Relaxed structures from a DFT study of Al on Ga's site at the threading edge (a-type) dislocation in GaN (P63mc)

They can include metastable forms and reference structures, such as a clean host or a free molecule. Learned potentials proposed many of the starting structures, and made any amorphous part.

The host alone in the dipole's cell (340 Ga and 340 N atoms), relaxed in r2SCAN:
680
Lattice="27.1054 0 -0.0001 1.511 27.6512 -0.0001 0 0 10.3674" pbc="T T T"
Ga 12.82 1.769 -0.001
Ga 26.247 1.753 -0.001
Ga 2.554 1.934 -0.001
Ga 9.427 1.946 -0.001
Ga 4.121 4.734 0
Ga 7.866 4.752 0.001
Ga 17.974 9.808 0.002
Ga 21.074 9.774 0.002
Ga 14.911 9.946 0.001
Ga 24.165 9.851 0.002
Ga 27.195 10.045 0.001
Ga 11.896 10.132 0.001
Ga 19.519 12.545 0.003
Ga 22.58 12.566 0.003
Ga 16.497 12.695 0.001
Ga 25.589 12.766 0.001
Ga 13.502 12.899 0.001
Ga 1.444 13.058 -0.001
Ga 10.527 13.126 0.001
Ga 4.452 13.266 -0.001
Ga 7.514 13.287 0
Ga 21.038 15.258 0.001
Ga 18.053 15.424 0.001
Ga 24.019 15.467 0.001
Ga 15.08 15.667 0.001
Ga 26.98 15.768 0.001
Ga 12.081 15.865 0.003
Ga 2.895 15.974 0.002
Ga 9.047 16.016 0.003
Ga 5.969 16.057 0.002
Ga 16.735 18.418 0.005
Ga 25.326 18.478 0.005
Ga 13.703 18.607 0.004
Ga 1.269 18.684 0.004
Ga 10.625 18.748 0.004
Ga 4.376 18.796 0.003
Ga 7.507 18.816 0.003
Ga 18.852 21.112 0.002
Ga 23.207 21.134 0
Ga 15.577 21.287 -0.001
Ga 26.497 21.333 -0.001
Ga 12.341 21.448 0
Ga 2.652 21.489 0
Ga 9.118 21.542 0
Ga 5.891 21.558 0
Ga 21.031 23.699 0.005
Ga 17.527 23.896 0.004
Ga 24.543 23.915 0.004
Ga 14.145 24.077 0
Ga 27.946 24.1 0
Ga 4.195 24.242 -0.001
Ga 10.809 24.227 -0.001
Ga 7.506 24.284 -0.001
Ga 22.718 26.495 -0.001
Ga 15.941 26.662 0.001
Ga 26.138 26.665 0.001
Ga 2.441 26.841 0
Ga 12.554 26.838 0
N 17.977 9.817 1.947
N 21.078 9.78 1.946
N 24.17 9.859 1.945
N 14.906 9.956 1.948
N 11.878 10.147 1.946
N 27.211 10.054 1.944
N 3.035 10.376 1.925
N 8.943 10.42 1.925
N 5.988 10.651 1.901
N 19.526 12.561 1.938
N 22.573 12.582 1.937
N 16.503 12.707 1.943
N 25.582 12.776 1.94
N 13.509 12.918 1.946
N 1.436 13.068 1.938
N 10.533 13.138 1.94
N 4.438 13.294 1.931
N 7.526 13.316 1.931
N 21.037 15.294 1.921
N 18.047 15.43 1.933
N 24.022 15.472 1.932
N 15.084 15.687 1.945
N 26.973 15.784 1.942
N 12.088 15.882 1.945
N 2.886 15.991 1.941
N 9.058 16.033 1.942
N 5.97 16.07 1.941
N 19.573 18.11 1.911
N 22.487 18.127 1.911
N 16.693 18.442 1.942
N 25.364 18.498 1.94
N 13.685 18.623 1.946
N 1.284 18.696 1.944
N 4.382 18.802 1.946
N 7.51 18.822 1.947
N 10.623 18.759 1.947
N 18.589 21.155 1.931
N 23.464 21.175 1.93
N 26.578 21.342 1.949
N 19.521 1.532 1.964
N 16.192 1.589 1.965
N 22.857 1.575 1.965
N 12.818 1.746 1.964
N 26.25 1.726 1.964
N 2.559 1.909 1.967
N 9.422 1.925 1.967
N 5.994 2.086 1.974
N 17.881 4.279 1.96
N 21.164 4.265 1.959
N 24.472 4.335 1.961
N 14.586 4.372 1.961
N 0.73 4.494 1.963
N 11.242 4.535 1.964
N 4.168 4.707 1.972
N 7.818 4.726 1.973
N 19.524 7.01 1.954
N 22.733 7.031 1.954
N 16.322 7.075 1.955
N 25.955 7.144 1.955
N 13.12 7.214 1.956
N 2.093 7.36 1.952
N 9.892 7.414 1.954
N 5.211 7.796 1.951
N 6.78 7.807 1.952
N 15.492 21.301 1.95
N 12.316 21.448 1.953
N 2.677 21.484 1.952
N 9.114 21.538 1.954
N 5.898 21.551 1.954
N 21.031 23.639 1.981
N 17.514 23.886 1.969
N 24.556 23.9 1.968
N 14.137 24.062 1.961
N 27.954 24.081 1.961
N 4.197 24.223 1.96
N 10.809 24.211 1.961
N 7.507 24.268 1.961
N 19.35 26.462 1.97
N 22.714 26.461 1.97
N 15.94 26.637 1.966
N 26.14 26.636 1.965
N 2.442 26.813 1.964
N 12.554 26.814 1.964
N 5.83 26.967 1.966
N 9.18 26.967 1.966
Ga 19.915 19.935 2.496
Ga 22.142 19.951 2.494
Ga 17.85 0.674 2.591
Ga 21.192 0.672 2.591
Ga 14.472 0.827 2.592
Ga 24.585 0.823 2.592
Ga 0.887 1 2.593
Ga 11.085 1.004 2.593
Ga 4.307 1.17 2.591
Ga 7.68 1.172 2.591
Ga 16.217 3.438 2.591
Ga 19.52 3.381 2.592
Ga 22.83 3.422 2.591
Ga 12.881 3.588 2.592
Ga 26.185 3.564 2.592
Ga 2.482 3.75 2.596
Ga 9.498 3.769 2.596
Ga 5.995 3.966 2.597
Ga 17.908 6.123 2.592
Ga 21.135 6.107 2.592
Ga 14.685 6.217 2.592
Ga 24.374 6.176 2.592
Ga 0.529 6.332 2.591
Ga 11.449 6.378 2.591
Ga 3.818 6.531 2.592
Ga 8.175 6.553 2.593
Ga 19.519 8.849 2.595
Ga 16.401 8.917 2.596
Ga 22.65 8.868 2.595
Ga 25.757 8.98 2.596
Ga 13.323 9.058 2.596
Ga 1.7 9.186 2.597
Ga 10.291 9.247 2.597
Ga 4.611 9.553 2.59
Ga 7.378 9.57 2.59
Ga 17.979 11.649 2.595
Ga 21.057 11.608 2.594
Ga 24.132 11.69 2.594
Ga 14.945 11.8 2.595
Ga 27.152 11.896 2.593
Ga 11.946 11.999 2.593
Ga 3.007 12.197 2.592
Ga 8.973 12.241 2.592
Ga 5.988 12.407 2.592
Ga 19.512 14.378 2.592
Ga 22.575 14.398 2.591
Ga 16.499 14.54 2.593
Ga 25.582 14.607 2.591
Ga 13.524 14.767 2.593
Ga 1.438 14.899 2.592
Ga 10.529 14.97 2.593
Ga 4.446 15.099 2.594
Ga 7.507 15.12 2.594
Ga 21.036 17.09 2.576
Ga 18.058 17.249 2.588
Ga 24.014 17.289 2.588
Ga 15.131 17.533 2.593
Ga 26.937 17.619 2.593
Ga 12.115 17.72 2.593
Ga 2.861 17.814 2.594
Ga 5.952 17.891 2.593
Ga 9.052 17.857 2.594
Ga 16.984 20.264 2.588
Ga 25.08 20.313 2.588
Ga 13.859 20.454 2.587
Ga 28.221 20.519 2.588
Ga 4.306 20.629 2.59
Ga 10.692 20.589 2.589
Ga 7.504 20.651 2.59
Ga 19.16 22.913 2.593
Ga 22.905 22.931 2.592
Ga 15.763 23.12 2.586
Ga 26.316 23.156 2.586
Ga 2.561 23.312 2.588
Ga 12.434 23.279 2.588
Ga 5.864 23.384 2.589
Ga 9.144 23.372 2.589
Ga 21.031 25.545 2.588
Ga 17.599 25.72 2.591
Ga 24.471 25.731 2.591
Ga 14.206 25.896 2.591
Ga 27.884 25.911 2.591
Ga 4.167 26.062 2.59
Ga 7.505 26.111 2.59
Ga 10.837 26.052 2.59
N 17.912 6.127 4.546
N 21.128 6.114 4.546
N 14.71 6.217 4.545
N 24.349 6.181 4.544
N 0.448 6.323 4.541
N 11.534 6.364 4.542
N 3.561 6.489 4.521
N 8.438 6.51 4.522
N 19.516 8.843 4.539
N 16.403 8.906 4.539
N 22.644 8.863 4.538
N 13.341 9.042 4.538
N 25.742 8.968 4.536
N 1.662 9.166 4.532
N 10.333 9.223 4.534
N 4.539 9.538 4.502
N 7.454 9.555 4.503
N 17.968 11.632 4.534
N 21.056 11.595 4.533
N 24.14 11.673 4.533
N 14.938 11.783 4.537
N 27.158 11.881 4.533
N 11.943 11.978 4.537
N 3.004 12.192 4.524
N 8.979 12.235 4.525
N 5.989 12.371 4.513
N 19.5 14.349 4.523
N 22.588 14.37 4.523
N 16.493 14.528 4.532
N 25.591 14.596 4.53
N 13.517 14.747 4.538
N 1.444 14.889 4.532
N 10.523 14.959 4.534
N 4.453 15.082 4.529
N 7.5 15.104 4.53
N 21.038 17.014 4.493
N 18.084 17.246 4.517
N 23.991 17.288 4.517
N 15.149 17.518 4.538
N 26.921 17.61 4.536
N 12.12 17.709 4.54
N 2.856 17.806 4.537
N 9.049 17.848 4.539
N 5.949 17.885 4.538
N 20.246 19.858 4.544
N 21.815 19.869 4.544
N 17.134 20.252 4.546
N 24.933 20.304 4.544
N 13.906 20.452 4.548
N 28.176 20.521 4.546
N 4.292 20.634 4.546
N 10.704 20.59 4.547
N 7.502 20.655 4.546
N 17.846 0.698 4.558
N 21.195 0.698 4.558
N 14.471 0.851 4.556
N 24.584 0.852 4.556
N 0.886 1.029 4.557
N 11.085 1.028 4.558
N 4.312 1.204 4.562
N 7.675 1.203 4.562
N 19.519 3.397 4.553
N 22.828 3.442 4.552
N 16.217 3.454 4.553
N 12.889 3.603 4.553
N 26.177 3.584 4.553
N 2.47 3.765 4.56
N 9.512 3.779 4.561
N 5.995 4.026 4.573
N 19.208 22.939 4.565
N 22.858 22.958 4.564
N 15.784 23.13 4.556
N 26.296 23.17 4.555
N 2.553 23.33 4.552
N 12.44 23.293 4.553
N 5.861 23.4 4.551
N 9.145 23.386 4.551
N 21.031 25.579 4.565
N 17.604 25.74 4.559
N 24.466 25.756 4.559
N 14.208 25.919 4.556
N 27.881 25.939 4.556
N 4.169 26.09 4.556
N 7.505 26.133 4.555
N 10.834 26.077 4.557
Ga 4.885 7.713 5.086
Ga 7.111 7.73 5.087
Ga 16.189 1.613 5.182
Ga 19.52 1.554 5.182
Ga 22.859 1.603 5.182
Ga 12.82 1.769 5.183
Ga 26.247 1.753 5.183
Ga 2.554 1.934 5.183
Ga 9.427 1.946 5.183
Ga 5.995 2.12 5.18
Ga 17.882 4.293 5.181
Ga 21.162 4.28 5.181
Ga 14.592 4.386 5.18
Ga 24.465 4.353 5.18
Ga 0.71 4.508 5.178
Ga 11.263 4.545 5.177
Ga 4.121 4.734 5.184
Ga 7.867 4.752 5.185
Ga 19.522 7.014 5.182
Ga 22.72 7.036 5.182
Ga 16.334 7.076 5.181
Ga 25.91 7.146 5.18
Ga 13.167 7.211 5.179
Ga 1.946 7.351 5.18
Ga 10.043 7.401 5.18
Ga 17.974 9.808 5.186
Ga 21.074 9.774 5.185
Ga 14.911 9.946 5.185
Ga 24.165 9.851 5.186
Ga 27.195 10.045 5.185
Ga 11.896 10.132 5.185
Ga 3.013 10.375 5.179
Ga 8.969 10.417 5.179
Ga 5.99 10.575 5.168
Ga 19.519 12.545 5.187
Ga 22.58 12.566 5.187
Ga 16.497 12.695 5.185
Ga 25.589 12.766 5.184
Ga 13.502 12.899 5.185
Ga 1.444 13.058 5.183
Ga 10.527 13.126 5.184
Ga 4.452 13.266 5.183
Ga 7.514 13.287 5.183
Ga 21.038 15.258 5.184
Ga 18.053 15.424 5.185
Ga 24.019 15.467 5.184
Ga 15.08 15.667 5.185
Ga 26.98 15.768 5.185
Ga 12.081 15.865 5.187
Ga 2.895 15.974 5.186
Ga 9.047 16.016 5.187
Ga 5.969 16.057 5.186
Ga 19.648 18.095 5.182
Ga 22.415 18.112 5.182
Ga 16.735 18.418 5.189
Ga 25.326 18.478 5.189
Ga 13.703 18.607 5.188
Ga 1.269 18.684 5.188
Ga 10.625 18.748 5.187
Ga 4.376 18.796 5.187
Ga 7.507 18.816 5.186
Ga 18.852 21.112 5.185
Ga 23.208 21.134 5.184
Ga 15.577 21.287 5.183
Ga 26.497 21.333 5.183
Ga 12.341 21.448 5.184
Ga 2.652 21.489 5.183
Ga 9.118 21.542 5.184
Ga 5.891 21.558 5.184
Ga 21.031 23.699 5.189
Ga 17.527 23.896 5.188
Ga 24.543 23.915 5.188
Ga 14.145 24.077 5.184
Ga 27.946 24.1 5.184
Ga 4.195 24.242 5.183
Ga 10.809 24.227 5.183
Ga 7.506 24.284 5.183
Ga 19.346 26.493 5.183
Ga 22.718 26.495 5.183
Ga 15.941 26.662 5.185
Ga 26.138 26.665 5.185
Ga 2.441 26.841 5.184
Ga 12.554 26.838 5.184
Ga 5.834 26.992 5.182
Ga 9.176 26.991 5.182
N 19.521 1.532 7.147
N 16.192 1.588 7.149
N 22.857 1.575 7.148
N 12.818 1.746 7.148
N 26.25 1.726 7.148
N 17.881 4.279 7.143
N 21.164 4.265 7.143
N 24.472 4.335 7.144
N 14.586 4.372 7.145
N 0.73 4.494 7.147
N 11.242 4.535 7.148
N 19.524 7.01 7.138
N 22.733 7.031 7.138
N 16.322 7.075 7.139
N 25.955 7.144 7.138
N 13.12 7.214 7.14
N 2.093 7.36 7.136
N 9.892 7.414 7.137
N 5.211 7.796 7.135
N 6.78 7.807 7.136
N 17.977 9.817 7.131
N 21.078 9.78 7.13
N 24.17 9.859 7.129
N 14.906 9.956 7.132
N 11.878 10.147 7.13
N 27.211 10.054 7.127
N 3.035 10.376 7.108
N 8.943 10.42 7.109
N 5.988 10.651 7.085
N 19.526 12.561 7.122
N 22.573 12.582 7.121
N 16.503 12.707 7.126
N 25.582 12.776 7.124
N 13.509 12.918 7.129
N 1.436 13.068 7.122
N 10.533 13.138 7.123
N 4.438 13.294 7.114
N 7.526 13.316 7.115
N 21.037 15.294 7.105
N 18.047 15.43 7.117
N 24.022 15.472 7.116
N 15.084 15.687 7.129
N 26.974 15.784 7.125
N 12.088 15.882 7.128
N 2.886 15.991 7.124
N 9.058 16.033 7.126
N 5.97 16.07 7.125
N 19.573 18.11 7.095
N 22.487 18.127 7.094
N 16.693 18.442 7.126
N 25.364 18.498 7.124
N 13.685 18.623 7.13
N 1.284 18.696 7.128
N 4.382 18.802 7.13
N 7.51 18.822 7.131
N 10.623 18.759 7.131
N 18.589 21.155 7.114
N 23.464 21.175 7.113
N 15.492 21.301 7.134
N 26.578 21.342 7.133
N 12.316 21.448 7.137
N 2.677 21.484 7.136
N 9.114 21.538 7.138
N 5.898 21.551 7.137
N 14.137 24.062 7.145
N 27.954 24.081 7.145
N 4.197 24.223 7.144
N 10.809 24.211 7.144
N 7.507 24.268 7.144
N 15.94 26.637 7.149
N 26.14 26.636 7.149
N 2.442 26.813 7.147
N 12.554 26.814 7.148
N 5.83 26.967 7.15
N 9.18 26.967 7.15
N 2.559 1.909 7.151
N 9.422 1.925 7.151
N 5.994 2.086 7.157
N 4.167 4.706 7.156
N 7.818 4.726 7.157
N 21.031 23.639 7.165
N 17.514 23.886 7.153
N 24.556 23.9 7.152
N 19.35 26.462 7.154
N 22.714 26.461 7.154
Ga 19.915 19.935 7.679
Ga 22.142 19.951 7.678
Ga 17.85 0.674 7.774
Ga 21.192 0.672 7.775
Ga 14.472 0.827 7.776
Ga 24.585 0.823 7.776
Ga 0.887 1 7.777
Ga 11.085 1.004 7.777
Ga 4.307 1.17 7.775
Ga 7.68 1.172 7.774
Ga 16.217 3.438 7.775
Ga 19.52 3.381 7.775
Ga 22.83 3.422 7.775
Ga 12.881 3.588 7.776
Ga 26.185 3.564 7.776
Ga 2.482 3.75 7.78
Ga 9.498 3.769 7.78
Ga 5.995 3.966 7.781
Ga 17.908 6.123 7.776
Ga 21.135 6.107 7.776
Ga 14.685 6.217 7.776
Ga 24.374 6.176 7.775
Ga 0.529 6.332 7.775
Ga 11.449 6.378 7.775
Ga 3.818 6.531 7.776
Ga 8.175 6.553 7.777
Ga 19.519 8.849 7.779
Ga 16.401 8.917 7.779
Ga 22.65 8.868 7.779
Ga 25.757 8.98 7.78
Ga 13.323 9.058 7.78
Ga 1.7 9.186 7.78
Ga 10.291 9.247 7.78
Ga 4.611 9.553 7.774
Ga 7.378 9.57 7.773
Ga 17.979 11.649 7.779
Ga 21.057 11.608 7.778
Ga 24.132 11.69 7.778
Ga 14.945 11.8 7.778
Ga 27.152 11.896 7.776
Ga 11.946 11.999 7.777
Ga 3.007 12.197 7.776
Ga 8.973 12.241 7.776
Ga 5.988 12.407 7.776
Ga 19.512 14.378 7.776
Ga 22.575 14.398 7.775
Ga 16.499 14.54 7.776
Ga 25.582 14.607 7.775
Ga 13.524 14.767 7.776
Ga 1.438 14.899 7.776
Ga 10.53 14.97 7.777
Ga 4.446 15.099 7.778
Ga 7.507 15.12 7.778
Ga 21.036 17.09 7.76
Ga 18.057 17.249 7.772
Ga 24.014 17.289 7.772
Ga 15.131 17.533 7.777
Ga 26.937 17.619 7.777
Ga 12.115 17.72 7.777
Ga 2.861 17.814 7.778
Ga 5.952 17.891 7.777
Ga 9.052 17.857 7.777
Ga 16.984 20.264 7.772
Ga 25.08 20.313 7.772
Ga 13.859 20.454 7.771
Ga 28.221 20.519 7.771
Ga 4.306 20.629 7.773
Ga 10.692 20.589 7.773
Ga 7.504 20.651 7.774
Ga 19.16 22.913 7.777
Ga 22.905 22.931 7.776
Ga 15.763 23.12 7.769
Ga 26.316 23.157 7.77
Ga 2.561 23.312 7.772
Ga 12.434 23.279 7.772
Ga 5.864 23.384 7.773
Ga 9.144 23.372 7.773
Ga 21.031 25.545 7.772
Ga 17.599 25.719 7.775
Ga 24.471 25.731 7.775
Ga 14.206 25.896 7.775
Ga 27.884 25.911 7.775
Ga 4.167 26.062 7.774
Ga 7.505 26.111 7.774
Ga 10.837 26.052 7.774
N 17.846 0.698 9.742
N 21.195 0.698 9.742
N 14.471 0.851 9.74
N 24.584 0.852 9.739
N 0.886 1.028 9.741
N 11.085 1.028 9.741
N 4.312 1.204 9.745
N 7.675 1.203 9.745
N 19.519 3.397 9.736
N 22.828 3.442 9.736
N 16.217 3.454 9.736
N 12.889 3.603 9.737
N 26.177 3.584 9.737
N 2.469 3.765 9.744
N 9.512 3.779 9.745
N 17.912 6.127 9.73
N 21.128 6.114 9.729
N 14.71 6.217 9.728
N 24.349 6.181 9.728
N 0.448 6.323 9.725
N 11.534 6.364 9.725
N 3.561 6.489 9.705
N 8.438 6.51 9.706
N 19.516 8.843 9.723
N 16.403 8.906 9.723
N 22.644 8.863 9.722
N 13.341 9.042 9.722
N 25.742 8.968 9.72
N 1.662 9.166 9.716
N 10.333 9.223 9.717
N 4.539 9.538 9.686
N 7.454 9.555 9.686
N 17.968 11.632 9.718
N 21.056 11.595 9.717
N 24.14 11.673 9.716
N 14.938 11.783 9.72
N 27.158 11.881 9.717
N 11.943 11.978 9.721
N 3.004 12.192 9.707
N 8.979 12.235 9.709
N 5.989 12.371 9.696
N 19.5 14.349 9.707
N 22.588 14.37 9.706
N 16.493 14.527 9.715
N 25.591 14.596 9.714
N 13.517 14.747 9.721
N 1.444 14.889 9.715
N 10.523 14.959 9.718
N 4.453 15.082 9.713
N 7.5 15.104 9.713
N 21.038 17.014 9.677
N 18.083 17.246 9.701
N 23.991 17.288 9.7
N 15.148 17.518 9.722
N 26.921 17.61 9.719
N 12.12 17.709 9.724
N 2.856 17.806 9.721
N 9.049 17.848 9.722
N 5.949 17.885 9.721
N 20.246 19.858 9.728
N 21.815 19.869 9.727
N 17.134 20.252 9.729
N 24.933 20.304 9.728
N 13.906 20.451 9.732
N 28.176 20.521 9.73
N 4.292 20.634 9.729
N 10.704 20.59 9.73
N 7.502 20.655 9.729
N 19.208 22.939 9.749
N 22.858 22.958 9.748
N 15.784 23.13 9.74
N 26.296 23.17 9.739
N 2.553 23.33 9.736
N 12.44 23.293 9.737
N 5.861 23.4 9.735
N 9.145 23.386 9.735
N 21.031 25.579 9.749
N 17.604 25.74 9.743
N 24.466 25.756 9.742
N 14.208 25.919 9.74
N 27.881 25.939 9.739
N 4.169 26.09 9.74
N 7.505 26.133 9.739
N 10.834 26.077 9.74
N 5.995 4.026 9.757
Ga 4.885 7.713 10.27
Ga 7.111 7.73 10.271
Ga 16.189 1.613 10.366
Ga 19.52 1.554 10.366
Ga 22.859 1.603 10.366
Ga 5.995 2.12 10.364
Ga 17.882 4.293 10.365
Ga 21.162 4.28 10.365
Ga 14.592 4.386 10.363
Ga 24.465 4.353 10.364
Ga 0.71 4.508 10.361
Ga 11.263 4.545 10.361
Ga 19.522 7.014 10.366
Ga 22.72 7.036 10.365
Ga 16.334 7.076 10.365
Ga 25.91 7.146 10.363
Ga 13.167 7.211 10.363
Ga 1.945 7.351 10.363
Ga 10.043 7.401 10.364
Ga 3.012 10.375 10.363
Ga 8.969 10.417 10.363
Ga 5.99 10.575 10.351
Ga 19.648 18.095 10.365
Ga 22.415 18.112 10.366
Ga 19.346 26.493 10.366
Ga 5.834 26.992 10.366
Ga 9.176 26.991 10.366
